Relaxed structures from a DFT study of a Ga vacancy near the interface of Al2O3 on GaN(0001)

They can include metastable forms and reference structures, such as a clean host or a free molecule. Learned potentials proposed many of the starting structures, and made any amorphous part.

A periodic cell (Al104Ga149H8N150O158, charge -3), relaxed in HSE06:
569
Lattice="11.037 11.47 0 -11.92 11.47 0 -0.3313 -0.3754 23.6772" pbc="T T T"
N -3.614 5.502 0.045
N 0.803 10.087 0.045
N -4.049 16.962 0.008
N 0.351 21.562 0.043
N 2.514 4.004 0.053
N -0.523 4.784 0.134
N 6.957 8.574 0.124
N -3.166 13.924 0.117
N 8.302 13.93 0.121
N 2.088 15.479 0.085
N -0.959 16.256 0.141
N 0.337 1.69 0.202
N 4.751 6.264 0.157
N 1.687 7.053 0.233
N -4.513 8.558 0.157
N -7.573 9.372 0.195
N 3.914 9.37 0.178
N -5.373 11.645 0.24
N 6.1 11.652 0.243
N -0.098 13.156 0.208
N 4.307 17.743 0.178
N -1.426 7.833 0.292
N -2.313 10.888 0.29
N 9.155 10.891 0.286
N 1.242 18.538 0.266
N -1.879 19.304 0.299
Ga -6.753 12.976 0.696
Ga 4.722 12.953 0.685
Ga -9.757 13.688 0.729
Ga 1.723 13.662 0.717
Ga -4.567 15.22 0.678
Ga 6.919 15.211 0.683
Ga -0.996 3.01 0.787
Ga 1.245 5.249 0.811
Ga -1.891 6.007 0.813
Ga -4.918 6.756 0.78
Ga -5.806 9.838 0.837
Ga 5.665 9.821 0.838
Ga -8.934 10.643 0.754
Ga 2.565 10.612 0.769
Ga -0.499 11.33 0.815
Ga -1.441 14.479 0.789
Ga -7.601 15.949 0.794
Ga 3.872 15.944 0.761
Ga 0.784 16.717 0.819
Ga -2.365 17.475 0.83
Ga -5.376 18.224 0.821
Ga 3.037 19.053 0.831
Ga -0.11 19.832 0.849
Ga -0.959 22.814 0.811
Ga 3.501 7.551 0.899
Ga 0.371 8.34 0.854
Ga -2.783 9.082 0.893
Ga 8.659 9.074 0.907
Ga -3.613 12.204 0.863
Ga 7.86 12.199 0.864
N -7.657 15.761 2.633
N 2.08 2.181 2.683
N -0.983 2.979 2.734
N 1.219 5.264 2.745
N -4.947 6.788 2.738
N 3.306 7.7 2.721
N -8.938 10.627 2.715
N 2.538 10.675 2.719
N 10.951 11.38 2.748
N -6.711 12.875 2.67
N 4.748 12.929 2.672
N 1.674 13.693 2.683
N -1.407 14.439 2.735
N -4.51 15.192 2.667
N 6.954 15.207 2.68
N 3.873 15.968 2.721
N -5.181 18.319 2.656
N -1.872 6.017 2.76
N 0.315 8.336 2.779
N -2.765 9.094 2.813
N 8.743 9.128 2.82
N -5.827 9.844 2.77
N 5.653 9.873 2.768
N -0.519 11.376 2.752
N -3.62 12.159 2.787
N 7.848 12.176 2.788
N 0.806 16.739 2.755
N -2.263 17.468 2.766
N 2.997 19.039 2.766
N -0.086 19.807 2.779
Ga 2.592 4.002 3.346
Ga -8.48 12.434 3.332
Ga -6.3 14.725 3.317
Ga 5.204 14.69 3.34
Ga -4.114 16.995 3.349
Ga 0.353 1.7 3.366
Ga -0.52 4.758 3.39
Ga -3.633 5.502 3.366
Ga 1.722 7.05 3.389
Ga -1.422 7.808 3.396
Ga 6.936 8.527 3.393
Ga -4.522 8.569 3.411
Ga 3.869 9.325 3.369
Ga -7.611 9.37 3.375
Ga 0.817 10.099 3.397
Ga -2.291 10.885 3.403
Ga 9.181 10.891 3.406
Ga 6.066 11.648 3.371
Ga -5.405 11.653 3.371
Ga 2.993 12.42 3.351
Ga -0.082 13.166 3.365
Ga -3.199 13.967 3.371
Ga 8.287 13.961 3.377
Ga 2.115 15.455 3.37
Ga -0.966 16.219 3.395
Ga 4.322 17.751 3.364
Ga 1.227 18.523 3.399
Ga -1.884 19.271 3.383
Ga 0.351 21.592 3.404
N 0.345 1.694 5.329
N 2.534 3.981 5.322
N -0.537 4.752 5.35
N -3.63 5.519 5.321
N -7.611 9.359 5.33
N 3.867 9.38 5.336
N -5.396 11.647 5.325
N 6.079 11.661 5.327
N -8.493 12.408 5.304
N 2.984 12.422 5.315
N -0.088 13.165 5.327
N -3.175 13.941 5.333
N 8.299 13.946 5.337
N -6.268 14.687 5.295
N 5.204 14.701 5.303
N 2.105 15.46 5.331
N -4.056 16.983 5.317
N 4.319 17.764 5.32
N -1.854 19.28 5.344
N 1.651 7.047 5.353
N -1.424 7.81 5.351
N -4.513 8.587 5.356
N 6.976 8.602 5.352
N 0.787 10.109 5.351
N -2.29 10.881 5.354
N 9.189 10.891 5.359
N -0.964 16.217 5.353
N 1.226 18.516 5.351
N 0.345 21.58 5.352
N 4.763 6.301 5.584
Ga 4.326 4.537 5.882
Ga 6.507 6.792 5.915
Ga 3.454 7.555 5.914
Ga -6.729 12.932 5.938
Ga -4.523 15.221 5.941
Ga 3.877 15.973 5.931
Ga -0.087 -0.078 5.994
Ga 2.111 2.216 5.963
Ga -0.964 2.968 5.978
Ga -4.069 3.74 5.955
Ga 1.243 5.267 5.977
Ga -1.861 6.026 5.966
Ga -4.945 6.797 5.954
Ga -8.046 7.573 5.953
Ga 0.353 8.317 5.981
Ga -2.731 9.094 5.976
Ga 8.737 9.092 5.964
Ga -5.843 9.874 5.959
Ga 5.634 9.859 5.95
Ga -8.933 10.641 5.969
Ga 2.553 10.628 5.971
Ga -0.521 11.384 5.989
Ga -3.629 12.157 5.958
Ga 7.847 12.152 5.962
Ga 4.748 12.917 5.951
Ga 1.665 13.675 5.979
Ga -1.412 14.435 5.977
Ga 0.785 16.734 5.991
Ga -2.316 17.493 5.956
Ga -0.102 19.795 5.983
N 2.091 2.195 7.938
N -0.961 2.954 7.946
N -4.066 3.745 7.909
N 4.303 4.472 7.89
N -1.874 6.023 7.923
N -4.938 6.815 7.902
N -8.05 7.576 7.908
N 3.397 7.605 7.928
N 0.336 8.319 7.947
N -2.718 9.094 7.931
N -5.846 9.879 7.911
N 5.634 9.889 7.913
N -8.945 10.63 7.925
N 2.53 10.644 7.931
N -3.624 12.141 7.918
N 7.851 12.146 7.922
N -6.742 12.912 7.896
N 4.734 12.928 7.904
N 1.655 13.678 7.945
N -1.398 14.423 7.946
N -4.504 15.209 7.906
N 3.873 15.986 7.879
N -2.299 17.491 7.919
N -5.337 18.298 7.92
N -0.091 19.786 7.944
N -3.145 20.57 7.927
N 1.214 5.261 7.967
N -11.992 11.377 7.956
N -0.515 11.378 7.953
N 0.782 16.734 7.968
Ga 4.768 6.301 8.375
Ga -2.74 2.456 8.536
Ga 2.575 3.977 8.535
Ga -6.71 6.304 8.491
Ga -4.501 8.619 8.515
Ga 6.982 8.616 8.505
Ga -7.615 9.37 8.536
Ga 3.86 9.366 8.533
Ga -5.407 11.675 8.546
Ga -3.186 13.93 8.533
Ga -6.29 14.705 8.496
Ga 5.194 14.707 8.505
Ga 2.131 15.453 8.545
Ga -4.074 17.004 8.548
Ga 0.352 1.672 8.623
Ga -0.568 4.752 8.572
Ga -3.634 5.531 8.557
Ga 1.678 7.062 8.568
Ga -1.412 7.792 8.581
Ga -10.687 10.087 8.606
Ga 0.794 10.084 8.607
Ga -2.283 10.884 8.572
Ga 9.195 10.881 8.57
Ga 6.069 11.671 8.551
Ga -8.496 12.408 8.574
Ga 2.981 12.405 8.583
Ga -0.093 13.142 8.626
Ga -1.013 16.22 8.573
Ga 1.235 18.53 8.573
Ga -1.856 19.26 8.574
N -6.696 6.325 10.418
N 4.785 6.319 10.367
N 6.993 8.68 10.448
N -6.285 14.72 10.436
N 5.188 14.733 10.434
N -2.74 2.463 10.476
N 2.593 3.975 10.509
N -3.667 5.539 10.524
N -1.41 7.756 10.542
N -4.49 8.671 10.451
N -7.625 9.381 10.481
N 3.854 9.386 10.487
N -2.257 10.888 10.524
N 9.219 10.891 10.525
N -5.428 11.718 10.499
N 6.044 11.727 10.507
N -8.521 12.399 10.539
N 2.956 12.403 10.545
N -3.178 13.928 10.477
N 2.16 15.452 10.511
N -4.098 17 10.524
N -1.847 19.225 10.538
N 0.345 1.638 10.63
N -0.608 4.747 10.555
N 1.692 7.03 10.568
N -10.673 10.021 10.577
N 0.805 10.021 10.582
N -0.096 13.11 10.63
N -1.041 16.216 10.556
N 1.258 18.503 10.563
Ga -4.088 3.724 11.046
Ga 4.379 4.569 11.036
Ga 1.223 5.218 10.997
Ga 6.505 6.873 11.029
Ga 3.501 7.579 11.047
Ga -4.53 15.192 11.046
Ga 0.78 16.691 11.004
Ga -1.004 2.933 11.134
Ga -4.965 6.878 11.07
Ga -7.989 7.594 11.08
Ga -2.702 9.113 11.086
Ga 8.773 9.112 11.081
Ga -5.847 9.93 11.058
Ga 5.632 9.925 11.052
Ga -1.447 14.402 11.139
Ga 3.934 16.032 11.073
Ga 2.124 2.221 11.2
Ga 0.343 8.237 11.248
Ga -8.94 10.621 11.204
Ga 2.543 10.615 11.207
Ga -3.636 12.147 11.161
Ga 7.84 12.147 11.16
Ga -6.769 12.992 11.158
Ga 4.704 12.999 11.167
Ga 1.681 13.689 11.202
Ga -0.104 19.71 11.247
Ga -1.944 6.024 11.268
Ga -11.988 11.272 11.288
Ga -0.506 11.272 11.288
Ga -2.387 17.492 11.264
H -3.592 12.104 12.703
H 7.882 12.122 12.7
O 1.081 5.027 12.833
O -4.893 7.401 12.835
O 6.585 7.378 12.812
O 0.649 16.504 12.839
O -7.593 7.523 12.884
O 3.889 7.501 12.864
O -2.401 8.971 12.92
O -6.149 10.012 12.877
O 5.341 9.987 12.876
O -7.099 13.363 12.947
O 4.344 13.431 12.937
O -4.61 14.842 12.875
O 6.866 14.849 12.873
O -7.183 16.22 12.916
O 4.316 16.259 12.927
O -2.844 20.428 12.915
O 1.841 2.459 13.048
O 1.393 13.936 13.044
O -1.091 3.004 13.079
O -2.449 6.143 13.136
O -0.241 10.711 13.091
O -8.927 10.844 13.096
O 2.563 10.844 13.105
O -1.532 14.478 13.082
O -2.881 17.607 13.139
O -0.689 22.167 13.087
O 0.222 7.856 13.171
O -0.214 19.324 13.164
Al -3.783 19.138 13.641
Al -3.332 7.683 13.662
Al -6.327 14.76 13.74
Al 5.152 14.788 13.744
Al 0.504 3.586 13.782
Al -6.183 8.402 13.803
Al 5.3 8.365 13.786
Al 0.061 15.062 13.787
Al -2.763 2.905 13.876
Al 4.026 6.069 13.894
Al 0.829 6.374 13.934
Al -7.315 10.919 13.937
Al 4.175 10.864 13.936
Al -3.206 14.379 13.886
Al 3.587 17.562 13.914
Al 0.388 17.849 13.941
Al -0.905 9.211 14.061
Al -1.355 20.667 14.062
Al -10.358 11.134 14.301
Al 1.129 11.149 14.307
Al -9.098 13.867 14.543
Al 2.393 13.879 14.528
O 2.427 6.198 14.746
O 8.193 12.803 14.737
O -0.3 5.234 14.824
O 6.97 8.609 14.838
O -3.274 12.805 14.751
O -0.734 16.708 14.832
O 1.985 17.678 14.756
Al -2.148 5.743 14.915
O -4.511 8.632 14.851
Al -2.587 17.215 14.919
O 5.086 6.852 15.039
O -7.226 9.435 14.97
O 4.261 9.403 14.973
O -6.397 11.942 15.035
O 5.068 11.941 15.002
O -7.799 15.024 15.019
O 3.673 15.061 15.009
O 0.398 0.787 15.146
O -6.398 6.88 15.057
O -1.847 7.63 15.104
O -2.269 19.1 15.106
O -2.522 4.024 15.171
O 0.706 9.642 15.238
O 9.436 10.248 15.201
O -2.035 10.254 15.211
O -8.888 12.218 15.233
O 2.577 12.237 15.24
O -0.036 12.266 15.159
O -5.266 14.447 15.226
O 6.199 14.45 15.225
O -2.951 15.495 15.181
O 0.263 21.101 15.238
Al 9.686 11.973 15.346
O 1.337 3.143 15.356
Al -1.782 11.98 15.362
O 0.907 14.622 15.355
Al -4.903 12.648 15.596
Al 6.564 12.641 15.576
O -3.965 5.945 15.663
O -4.397 17.41 15.665
Al -3.51 9.642 15.938
Al 7.961 9.631 15.923
Al -4.978 7.333 16.121
Al 6.495 7.319 16.113
Al -4.023 4.222 16.289
Al -4.462 15.691 16.297
Al 2.418 6.484 16.497
O 7.245 11.085 16.529
Al -7.43 12.315 16.52
Al 4.041 12.312 16.499
Al 1.979 17.964 16.506
Al 0.605 1.956 16.623
Al -0.169 5.056 16.627
O -4.218 11.095 16.554
Al 0.182 13.442 16.629
Al -0.606 16.538 16.636
Al -7.41 9.161 16.657
Al 4.064 9.151 16.664
Al -7.573 15.413 16.747
Al 3.902 15.428 16.737
O -1.176 1.442 16.813
O -8.896 8.221 16.833
O 2.573 8.214 16.827
O -1.595 12.917 16.831
O -1.757 5.823 16.942
O 0.745 6.483 16.886
Al 0.97 9.102 16.888
O 0.307 17.964 16.898
Al 0.529 20.572 16.893
Al -1.867 7.606 17.027
O -2.193 17.302 16.956
Al -2.304 19.086 17.025
O -3.514 8.277 17.077
O 7.966 8.275 17.069
O -5.767 12.905 17.214
O 5.703 12.895 17.192
O 5.322 8.046 17.34
O -6.154 8.058 17.35
O -8.105 13.828 17.335
O 3.379 13.839 17.307
O 3.229 5.21 17.397
O -0.717 8.899 17.434
O 3.968 10.751 17.449
O -5.994 15.976 17.385
O 5.479 15.984 17.379
O 2.792 16.691 17.41
O -1.157 20.378 17.44
O -0.032 3.539 17.495
O -7.499 10.748 17.464
O -0.453 15.023 17.503
O -2.974 3.819 17.766
O -3.403 15.29 17.769
Al -1.911 2.46 18.015
Al -2.348 13.931 18.026
Al -4.765 11.833 18.078
Al 6.71 11.824 18.057
O -10.473 12.814 18.079
O 1.047 12.852 18.104
O -9.931 9.847 18.476
O 1.542 9.855 18.469
Al -2.415 5.354 18.692
O -3.413 12.652 18.749
O 8.053 12.652 18.736
Al -2.854 16.831 18.698
O -1.79 7.208 18.982
Al 2.888 13.804 19.005
O -2.22 18.698 18.994
Al -6.411 7.688 19.068
Al 5.066 7.681 19.066
Al -1.203 9.312 19.12
Al -8.541 13.815 19.058
Al -1.655 20.771 19.13
O 5.902 10.796 19.235
Al -10.396 11.45 19.199
Al 1.09 11.454 19.204
Al -6.014 16.125 19.231
Al 5.455 16.117 19.21
O 2.143 3.667 19.328
O 8.672 10.123 19.332
O -5.57 10.796 19.252
O -0.633 11.024 19.315
O 1.698 15.15 19.344
O -1.08 22.481 19.343
Al 0.314 3.464 19.376
O -0.76 4.963 19.408
Al 2.928 5.322 19.375
O -6.829 6.018 19.413
O 4.646 6.012 19.388
O 1.671 6.644 19.45
O -7.74 8.816 19.421
O 3.734 8.816 19.389
O -2.797 10.118 19.353
Al -7.394 10.653 19.363
Al 4.083 10.651 19.357
Al -0.128 14.949 19.386
O -1.197 16.444 19.42
Al 2.49 16.795 19.381
O -0.922 2.196 19.495
O -1.351 13.673 19.502
O 1.237 18.116 19.464
Al 1.934 8.448 19.649
O -8.536 12.067 19.578
O 2.947 12.076 19.585
O -3.937 5.204 19.707
Al -2.056 11.978 19.687
Al 9.41 11.971 19.679
O -7.072 14.744 19.693
O 4.376 14.754 19.686
O -4.364 16.683 19.704
Al 1.494 19.921 19.661
Al -0.202 6.66 19.805
Al -0.641 18.139 19.821
O -4.99 8.107 19.944
O 6.495 8.105 19.924
Al -4.363 9.693 19.878
Al 7.109 9.692 19.863
O 0.105 8.489 20.067
O -0.329 19.965 20.082
O -10.335 11.188 21.138
O 1.138 11.195 21.136
O 0.537 3.642 21.286
O 3.059 5.128 21.277
O -7.51 10.625 21.319
O 3.965 10.617 21.305
O -5.158 13.573 21.327
O 0.101 15.117 21.307
O 2.616 16.604 21.304
O -2.592 12.097 21.414
O 8.866 12.1 21.408
O 6.298 13.587 21.352
O -0.717 6.306 21.538
O -9.443 8.656 21.475
O 2.036 8.664 21.455
O -8.527 13.752 21.499
O 2.959 13.756 21.537
O -6.105 16.263 21.5
O 5.368 16.26 21.534
O -2.509 3.861 21.587
O -4.225 9.758 21.641
O 7.242 9.768 21.621
Al -6.646 14.421 21.599
Al 4.804 14.425 21.583
O -2.935 15.327 21.577
O -1.149 17.785 21.555
Al -3.868 5.134 21.667
O -3.458 6.927 21.727
O -6.653 7.65 21.747
O 4.82 7.644 21.707
O -1.443 9.263 21.738
Al -8.765 11.931 21.698
Al 2.72 11.921 21.694
Al -4.307 16.608 21.682
O -3.899 18.405 21.713
O -1.896 20.735 21.735
Al 0.486 9.599 21.788
Al 0.031 21.072 21.78
Al 2.237 3.649 21.87
Al -0.864 4.516 21.941
Al -4.846 8.073 21.904
Al 6.624 8.075 21.898
Al -3.559 13.613 21.916
Al 7.908 13.609 21.918
Al 1.796 15.117 21.879
Al -1.308 15.992 21.95
Al 4.476 5.898 22.005
Al -7.82 9.013 22.022
Al 3.661 8.999 22.024
Al 4.038 17.374 21.999
Al -1.845 7.525 22.151
Al -2.703 10.478 22.154
Al 8.758 10.478 22.152
Al -2.3 18.997 22.158
H -0.015 1.298 22.861
H 1.356 6.699 22.894
H -5.667 11.243 22.899
H 5.808 11.24 22.902
H -0.453 12.758 22.867
H 0.904 18.191 22.926
N -6.648 14.334 23.611
N -8.824 11.993 23.656
N 2.655 11.985 23.656
N 4.818 14.344 23.655
